Relaxed surfaces of CdIn2GeN4 (I-42m)

Miller indices refer to the conventional cell with roughly a = 5.0 Å, c = 9.4 Å. A slab's termination, or an adsorbate's site, needn't be the most stable one. Unless it was free, the lattice is the bulk crystal's, which may come from another functional.

A (102) slab with CO added as an adsorbate (1 C, 10 Cd, 10 Ge, 20 In, 40 N and 1 O atoms), relaxed in r2SCAN with the first 46 atoms held:
82
Lattice="9.9394 0 0 0 13.5925 0 0 0 21.4876" pbc="T T F"
N 3.83 6.727 5.853
N 8.8 6.727 5.853
N 3.489 10.237 5.99
N 8.459 10.237 5.99
Cd 2.691 4.939 6.09
Cd 7.66 4.939 6.09
N 3.899 3.13 6.166
N 8.869 3.13 6.166
In 2.664 8.355 6.242
In 7.634 8.355 6.242
N 3.507 13.25 6.225
N 8.476 13.25 6.225
In 2.626 1.538 6.329
In 7.596 1.538 6.329
Ge 2.658 11.7 6.492
Ge 7.628 11.7 6.492
N 1.032 1.62 7.726
N 6.002 1.62 7.726
Ge 4.919 3.164 7.698
Ge 9.889 3.164 7.698
N 1.037 4.68 7.717
N 6.007 4.68 7.717
In 4.909 6.548 7.694
In 9.879 6.548 7.694
N 1.333 11.71 7.75
N 6.302 11.71 7.75
Cd 4.939 9.922 7.788
Cd 9.909 9.922 7.788
In 4.958 13.362 7.836
In 9.927 13.362 7.836
N 1.342 8.17 7.952
N 6.312 8.17 7.952
N 3.873 3.136 9.29
N 8.843 3.136 9.29
In 2.441 4.762 9.337
In 7.41 4.762 9.337
N 3.516 6.615 9.423
N 8.486 6.615 9.423
Cd 2.471 1.345 9.494
Cd 7.441 1.345 9.494
Ge 2.426 8.141 9.494
Ge 7.396 8.141 9.494
N 3.516 9.667 9.565
N 8.486 9.667 9.565
In 2.441 11.521 9.65
In 7.41 11.521 9.65
N 3.887 13.133 9.706
N 8.845 13.144 9.7
N 1.324 8.088 10.974
In 9.929 2.903 11.148
N 6.332 8.147 11.06
In 0.045 9.742 11.079
In 4.956 2.956 11.157
N 1.327 4.546 11.224
Cd 0.002 6.326 11.168
N 1.043 1.062 11.273
N 5.986 1.077 11.265
N 6.279 4.64 11.258
Cd 4.814 6.447 11.314
N 1.051 11.606 11.274
N 6.026 11.574 11.307
Ge 4.92 13.106 11.309
Ge 9.902 13.114 11.289
In 4.836 9.719 11.355
Ge 2.62 4.647 12.525
Ge 7.621 4.555 12.492
In 7.581 1.118 12.653
In 2.653 1.198 12.664
N 8.459 3.001 12.742
In 7.641 7.788 12.673
N 3.506 3.099 12.767
N 8.87 13.124 12.815
N 3.886 13.164 12.83
Cd 7.711 11.307 12.91
N 8.52 5.981 13.036
N 3.293 6.189 13.011
In 2.243 8.061 13.002
Cd 2.691 11.349 13.048
N 8.961 9.403 13.061
N 3.755 9.497 13.121
C 0.23 9.386 13.775
O 0.572 10.294 14.511

A (102) slab with CO added as an adsorbate (1 C, 10 Cd, 10 Ge, 20 In, 40 N and 1 O atoms), relaxed in r2SCAN with the first 46 atoms held:
82
Lattice="9.9394 0 0 0 13.5925 0 0 0 21.4876" pbc="T T F"
N 3.83 6.727 5.853
N 8.8 6.727 5.853
N 3.489 10.237 5.99
N 8.459 10.237 5.99
Cd 2.691 4.939 6.09
Cd 7.66 4.939 6.09
N 3.899 3.13 6.166
N 8.869 3.13 6.166
In 2.664 8.355 6.242
In 7.634 8.355 6.242
N 3.507 13.25 6.225
N 8.476 13.25 6.225
In 2.626 1.538 6.329
In 7.596 1.538 6.329
Ge 2.658 11.7 6.492
Ge 7.628 11.7 6.492
N 1.032 1.62 7.726
N 6.002 1.62 7.726
Ge 4.919 3.164 7.698
Ge 9.889 3.164 7.698
N 1.037 4.68 7.717
N 6.007 4.68 7.717
In 4.909 6.548 7.694
In 9.879 6.548 7.694
N 1.333 11.71 7.75
N 6.302 11.71 7.75
Cd 4.939 9.922 7.788
Cd 9.909 9.922 7.788
In 4.958 13.362 7.836
In 9.927 13.362 7.836
N 1.342 8.17 7.952
N 6.312 8.17 7.952
N 3.873 3.136 9.29
N 8.843 3.136 9.29
In 2.441 4.762 9.337
In 7.41 4.762 9.337
N 3.516 6.615 9.423
N 8.486 6.615 9.423
Cd 2.471 1.345 9.494
Cd 7.441 1.345 9.494
Ge 2.426 8.141 9.494
Ge 7.396 8.141 9.494
N 3.516 9.667 9.565
N 8.486 9.667 9.565
In 2.441 11.521 9.65
In 7.41 11.521 9.65
N 3.856 13.142 9.68
N 8.849 13.138 9.728
N 1.326 8.131 11.043
N 6.327 8.127 11.043
In 5.004 2.92 11.125
Ge 0.108 13.126 11.111
N 6.049 1.066 11.241
In 9.827 2.894 11.209
N 1.312 4.527 11.238
N 6.302 4.609 11.234
Cd 9.914 6.339 11.194
Cd 4.943 6.367 11.204
N 1.054 1.09 11.285
In 4.901 9.719 11.263
In 9.849 9.746 11.31
N 1.068 11.585 11.285
N 5.981 11.632 11.251
Ge 4.921 13.183 11.254
Ge 2.649 4.584 12.481
Ge 7.637 4.572 12.498
In 2.665 1.203 12.715
N 8.338 2.95 12.738
In 2.659 7.928 12.743
N 3.548 3.063 12.76
In 7.645 7.937 12.766
N 3.905 13.181 12.791
Cd 7.348 11.282 12.941
Cd 2.804 11.354 12.943
N 9.06 13.109 12.862
N 3.474 6.05 12.985
N 8.463 6.055 13.001
N 3.869 9.532 13.131
N 8.716 9.669 13.139
In 6.986 1.275 13.306
C 9.858 13.351 13.745
O 0.716 0.03 14.564

A (102) slab with CO added as an adsorbate (1 C, 10 Cd, 10 Ge, 20 In, 40 N and 1 O atoms), relaxed in r2SCAN with the first 46 atoms held:
82
Lattice="9.9394 0 0 0 13.5925 0 0 0 21.4876" pbc="T T F"
N 3.83 6.727 5.853
N 8.8 6.727 5.853
N 3.489 10.237 5.99
N 8.459 10.237 5.99
Cd 2.691 4.939 6.09
Cd 7.66 4.939 6.09
N 3.899 3.13 6.166
N 8.869 3.13 6.166
In 2.664 8.355 6.242
In 7.634 8.355 6.242
N 3.507 13.25 6.225
N 8.476 13.25 6.225
In 2.626 1.538 6.329
In 7.596 1.538 6.329
Ge 2.658 11.7 6.492
Ge 7.628 11.7 6.492
N 1.032 1.62 7.726
N 6.002 1.62 7.726
Ge 4.919 3.164 7.698
Ge 9.889 3.164 7.698
N 1.037 4.68 7.717
N 6.007 4.68 7.717
In 4.909 6.548 7.694
In 9.879 6.548 7.694
N 1.333 11.71 7.75
N 6.302 11.71 7.75
Cd 4.939 9.922 7.788
Cd 9.909 9.922 7.788
In 4.958 13.362 7.836
In 9.927 13.362 7.836
N 1.342 8.17 7.952
N 6.312 8.17 7.952
N 3.873 3.136 9.29
N 8.843 3.136 9.29
In 2.441 4.762 9.337
In 7.41 4.762 9.337
N 3.516 6.615 9.423
N 8.486 6.615 9.423
Cd 2.471 1.345 9.494
Cd 7.441 1.345 9.494
Ge 2.426 8.141 9.494
Ge 7.396 8.141 9.494
N 3.516 9.667 9.565
N 8.486 9.667 9.565
In 2.441 11.521 9.65
In 7.41 11.521 9.65
N 8.816 13.148 9.649
N 3.834 13.174 9.707
N 1.318 8.131 11.039
N 6.316 8.159 11.038
In 5.028 2.941 11.123
Ge 9.893 13.023 11.096
N 6.062 1.09 11.243
In 9.813 2.965 11.229
N 1.329 4.547 11.249
N 6.295 4.649 11.22
Cd 4.938 6.41 11.206
Cd 9.897 6.359 11.214
N 1.03 11.569 11.229
In 9.828 9.732 11.313
In 4.927 9.787 11.29
N 6.033 11.679 11.283
Ge 4.937 13.204 11.282
N 0.886 1.023 11.676
Ge 2.668 4.642 12.496
Ge 7.6 4.63 12.512
N 8.318 3.012 12.739
In 2.653 7.994 12.74
N 3.626 3.163 12.761
In 7.613 8.027 12.783
N 3.912 13.188 12.8
N 9.212 13.382 12.819
Cd 2.713 11.413 12.916
C 0.316 0.622 12.96
In 2.843 1.302 13.009
N 3.467 6.119 12.995
N 8.421 6.122 13.002
N 3.83 9.615 13.119
N 8.671 9.769 13.115
Cd 7.499 11.584 13.085
In 7.188 1.178 13.222
O 0.908 1.009 14.013

A (102) slab with CO added as an adsorbate (1 C, 10 Cd, 10 Ge, 20 In, 40 N and 1 O atoms), relaxed in r2SCAN with the first 46 atoms held:
82
Lattice="9.9394 0 0 0 13.5925 0 0 0 21.4876" pbc="T T F"
N 3.83 6.727 5.853
N 8.8 6.727 5.853
N 3.489 10.237 5.99
N 8.459 10.237 5.99
Cd 2.691 4.939 6.09
Cd 7.66 4.939 6.09
N 3.899 3.13 6.166
N 8.869 3.13 6.166
In 2.664 8.355 6.242
In 7.634 8.355 6.242
N 3.507 13.25 6.225
N 8.476 13.25 6.225
In 2.626 1.538 6.329
In 7.596 1.538 6.329
Ge 2.658 11.7 6.492
Ge 7.628 11.7 6.492
N 1.032 1.62 7.726
N 6.002 1.62 7.726
Ge 4.919 3.164 7.698
Ge 9.889 3.164 7.698
N 1.037 4.68 7.717
N 6.007 4.68 7.717
In 4.909 6.548 7.694
In 9.879 6.548 7.694
N 1.333 11.71 7.75
N 6.302 11.71 7.75
Cd 4.939 9.922 7.788
Cd 9.909 9.922 7.788
In 4.958 13.362 7.836
In 9.927 13.362 7.836
N 1.342 8.17 7.952
N 6.312 8.17 7.952
N 3.873 3.136 9.29
N 8.843 3.136 9.29
In 2.441 4.762 9.337
In 7.41 4.762 9.337
N 3.516 6.615 9.423
N 8.486 6.615 9.423
Cd 2.471 1.345 9.494
Cd 7.441 1.345 9.494
Ge 2.426 8.141 9.494
Ge 7.396 8.141 9.494
N 3.516 9.667 9.565
N 8.486 9.667 9.565
In 2.441 11.521 9.65
In 7.41 11.521 9.65
N 3.873 13.146 9.699
N 8.848 13.144 9.697
N 1.344 8.117 11.05
N 6.327 8.134 11.042
In 9.903 2.897 11.136
Cd 4.951 6.394 11.131
N 6.004 1.091 11.244
In 4.929 2.936 11.159
N 1.33 4.521 11.202
N 6.275 4.589 11.241
Cd 9.928 6.337 11.221
N 1.035 1.059 11.265
In 9.861 9.745 11.277
In 4.932 9.76 11.282
N 1.042 11.603 11.278
N 6.026 11.624 11.262
Ge 4.936 13.135 11.279
Ge 9.885 13.116 11.293
Ge 7.611 4.584 12.488
In 2.624 1.111 12.667
In 7.58 1.15 12.659
N 8.457 3.033 12.749
Ge 2.414 4.363 12.674
N 3.526 2.975 12.789
N 3.409 6.102 12.848
In 7.656 7.932 12.755
In 2.548 8.241 12.83
N 3.958 13.173 12.834
N 8.867 13.159 12.824
Cd 2.704 11.415 12.902
Cd 7.656 11.351 12.908
N 8.448 6.041 12.988
N 8.812 9.569 13.132
N 3.936 9.678 13.163
C 2.46 5.931 13.755
O 1.825 6.811 14.389

A (102) slab with CO added as an adsorbate (1 C, 10 Cd, 10 Ge, 20 In, 40 N and 1 O atoms), relaxed in r2SCAN with the first 46 atoms held:
82
Lattice="9.9394 0 0 0 13.5925 0 0 0 21.4876" pbc="T T F"
N 3.83 6.727 5.853
N 8.8 6.727 5.853
N 3.489 10.237 5.99
N 8.459 10.237 5.99
Cd 2.691 4.939 6.09
Cd 7.66 4.939 6.09
N 3.899 3.13 6.166
N 8.869 3.13 6.166
In 2.664 8.355 6.242
In 7.634 8.355 6.242
N 3.507 13.25 6.225
N 8.476 13.25 6.225
In 2.626 1.538 6.329
In 7.596 1.538 6.329
Ge 2.658 11.7 6.492
Ge 7.628 11.7 6.492
N 1.032 1.62 7.726
N 6.002 1.62 7.726
Ge 4.919 3.164 7.698
Ge 9.889 3.164 7.698
N 1.037 4.68 7.717
N 6.007 4.68 7.717
In 4.909 6.548 7.694
In 9.879 6.548 7.694
N 1.333 11.71 7.75
N 6.302 11.71 7.75
Cd 4.939 9.922 7.788
Cd 9.909 9.922 7.788
In 4.958 13.362 7.836
In 9.927 13.362 7.836
N 1.342 8.17 7.952
N 6.312 8.17 7.952
N 3.873 3.136 9.29
N 8.843 3.136 9.29
In 2.441 4.762 9.337
In 7.41 4.762 9.337
N 3.516 6.615 9.423
N 8.486 6.615 9.423
Cd 2.471 1.345 9.494
Cd 7.441 1.345 9.494
Ge 2.426 8.141 9.494
Ge 7.396 8.141 9.494
N 3.516 9.667 9.565
N 8.486 9.667 9.565
In 2.441 11.521 9.65
In 7.41 11.521 9.65
N 3.872 13.148 9.706
N 8.849 13.132 9.694
N 1.362 8.102 11.037
N 6.332 8.134 11.015
In 0.044 9.737 11.136
In 4.97 2.939 11.155
In 9.914 2.94 11.161
N 1.314 4.59 11.238
N 6.291 4.61 11.233
Cd 4.918 6.415 11.243
Cd 9.886 6.387 11.233
N 0.989 1.058 11.297
N 6.016 1.079 11.263
In 4.884 9.713 11.281
N 1.049 11.592 11.307
N 6.002 11.585 11.252
Ge 4.935 13.122 11.293
Ge 9.869 13.091 11.3
Ge 2.65 4.606 12.495
Ge 7.608 4.676 12.498
In 2.623 1.162 12.651
In 7.611 1.165 12.67
N 3.492 3.044 12.733
N 8.448 3.096 12.768
In 7.617 8.161 12.775
Cd 7.656 11.162 12.839
N 8.765 13.04 12.78
N 3.924 13.187 12.825
In 2.544 7.944 12.917
N 3.467 6.071 12.984
N 8.376 6.202 12.972
N 3.884 9.508 13.097
Cd 2.82 11.356 13.075
N 0.782 8.561 14.109
C 0.903 9.689 14.502
O 1.022 10.831 14.837

A (102) slab (10 Cd, 10 Ge, 20 In and 40 N atoms), relaxed in r2SCAN with the first 46 atoms held:
80
Lattice="9.9394 0 0 0 13.5925 0 0 0 21.4876" pbc="T T F"
N 3.83 6.727 5.853
N 8.8 6.727 5.853
N 3.489 10.237 5.99
N 8.459 10.237 5.99
Cd 2.691 4.939 6.09
Cd 7.66 4.939 6.09
N 3.899 3.13 6.166
N 8.869 3.13 6.166
In 2.664 8.355 6.242
In 7.634 8.355 6.242
N 3.507 13.25 6.225
N 8.476 13.25 6.225
In 2.626 1.538 6.329
In 7.596 1.538 6.329
Ge 2.658 11.7 6.492
Ge 7.628 11.7 6.492
N 1.032 1.62 7.726
N 6.002 1.62 7.726
Ge 4.919 3.164 7.698
Ge 9.889 3.164 7.698
N 1.037 4.68 7.717
N 6.007 4.68 7.717
In 4.909 6.548 7.694
In 9.879 6.548 7.694
N 1.333 11.71 7.75
N 6.302 11.71 7.75
Cd 4.939 9.922 7.788
Cd 9.909 9.922 7.788
In 4.958 13.362 7.836
In 9.927 13.362 7.836
N 1.342 8.17 7.952
N 6.312 8.17 7.952
N 3.873 3.136 9.29
N 8.843 3.136 9.29
In 2.441 4.762 9.337
In 7.41 4.762 9.337
N 3.516 6.615 9.423
N 8.486 6.615 9.423
Cd 2.471 1.345 9.494
Cd 7.441 1.345 9.494
Ge 2.426 8.141 9.494
Ge 7.396 8.141 9.494
N 3.516 9.667 9.565
N 8.486 9.667 9.565
In 2.441 11.521 9.65
In 7.41 11.521 9.65
N 3.873 13.147 9.698
N 8.843 13.147 9.698
N 1.343 8.113 11.035
N 6.313 8.112 11.036
In 4.958 2.92 11.151
In 9.927 2.92 11.152
N 1.333 4.571 11.238
N 6.303 4.571 11.239
Cd 4.94 6.36 11.198
Cd 9.91 6.36 11.197
N 1.032 1.07 11.261
N 6.002 1.069 11.261
In 4.909 9.733 11.294
In 9.879 9.735 11.294
N 1.038 11.603 11.271
N 6.006 11.601 11.27
Ge 4.919 13.118 11.29
Ge 9.888 13.118 11.29
Ge 2.658 4.582 12.496
Ge 7.629 4.582 12.496
In 2.626 1.152 12.658
In 7.595 1.152 12.659
In 2.664 7.926 12.745
In 7.636 7.927 12.745
N 3.508 3.032 12.763
N 8.477 3.032 12.763
N 3.899 13.152 12.821
N 8.868 13.152 12.822
Cd 2.692 11.343 12.898
Cd 7.658 11.344 12.898
N 3.49 6.044 12.998
N 8.461 6.045 12.998
N 3.831 9.554 13.137
N 8.801 9.556 13.136

A (102) slab with N added as an adsorbate (5 Cd, 5 Ge, 10 In and 21 N atoms, net moment 0.9 μB), relaxed in RPBE with the first 24 atoms held:
41
Lattice="5.0556 0 0 0 13.8627 0 0 0 21.6267" pbc="T T F"
N 3.89 6.886 5.835
N 3.545 10.463 5.964
Cd 2.773 5.042 6.066
N 3.97 3.189 6.155
N 3.581 13.516 6.209
In 2.679 1.565 6.346
In 2.717 8.547 6.255
Ge 2.704 11.945 6.511
Ge 5.001 3.244 7.728
N 1.054 4.794 7.735
In 4.989 6.697 7.718
N 1.047 1.664 7.755
Cd 5.021 10.143 7.832
N 1.352 11.962 7.792
In 5.039 13.643 7.875
N 1.355 8.355 7.986
N 3.935 3.227 9.354
In 2.478 4.885 9.391
N 3.569 6.774 9.486
Cd 2.514 1.4 9.563
Ge 2.458 8.332 9.563
N 3.569 9.889 9.641
In 2.478 11.779 9.735
N 3.935 13.436 9.773
N 1.4 8.306 11.149
Cd 0.019 6.528 11.152
In 4.994 3.061 11.269
N 1.334 4.726 11.318
N 1.027 1.16 11.39
In 5.007 9.946 11.416
N 1.049 11.863 11.397
Ge 4.999 13.427 11.407
In 2.69 1.273 12.782
In 2.859 7.926 12.809
N 3.514 3.246 12.894
Ge 2.415 4.75 12.898
Cd 2.774 11.566 13.046
N 3.934 13.458 12.961
N 3.893 9.694 13.284
N 0.91 8.069 16.452
N 0.229 8.316 17.288

A (102) slab with N added as an adsorbate (5 Cd, 5 Ge, 10 In and 21 N atoms, net moment 0.7 μB), relaxed in RPBE with the first 24 atoms held:
41
Lattice="5.0556 0 0 0 13.8627 0 0 0 21.6267" pbc="T T F"
N 3.89 6.886 5.835
N 3.545 10.463 5.964
Cd 2.773 5.042 6.066
N 3.97 3.189 6.155
N 3.581 13.516 6.209
In 2.679 1.565 6.346
In 2.717 8.547 6.255
Ge 2.704 11.945 6.511
Ge 5.001 3.244 7.728
N 1.054 4.794 7.735
In 4.989 6.697 7.718
N 1.047 1.664 7.755
Cd 5.021 10.143 7.832
N 1.352 11.962 7.792
In 5.039 13.643 7.875
N 1.355 8.355 7.986
N 3.935 3.227 9.354
In 2.478 4.885 9.391
N 3.569 6.774 9.486
Cd 2.514 1.4 9.563
Ge 2.458 8.332 9.563
N 3.569 9.889 9.641
In 2.478 11.779 9.735
N 3.935 13.436 9.773
In 0.079 2.966 11.146
N 1.343 8.316 11.143
N 1.324 4.732 11.306
Cd 4.941 6.556 11.334
N 1.101 1.097 11.35
In 4.99 9.986 11.397
N 1.062 11.889 11.403
Ge 4.99 13.432 11.378
N 3.719 3.448 12.747
Ge 2.489 4.935 12.739
In 2.655 8.247 12.921
N 4.037 13.526 13.008
In 2.425 0.995 13.072
Cd 2.792 11.651 13.074
N 3.463 6.343 13.274
N 3.932 9.838 13.3
N 2.762 3.13 13.625
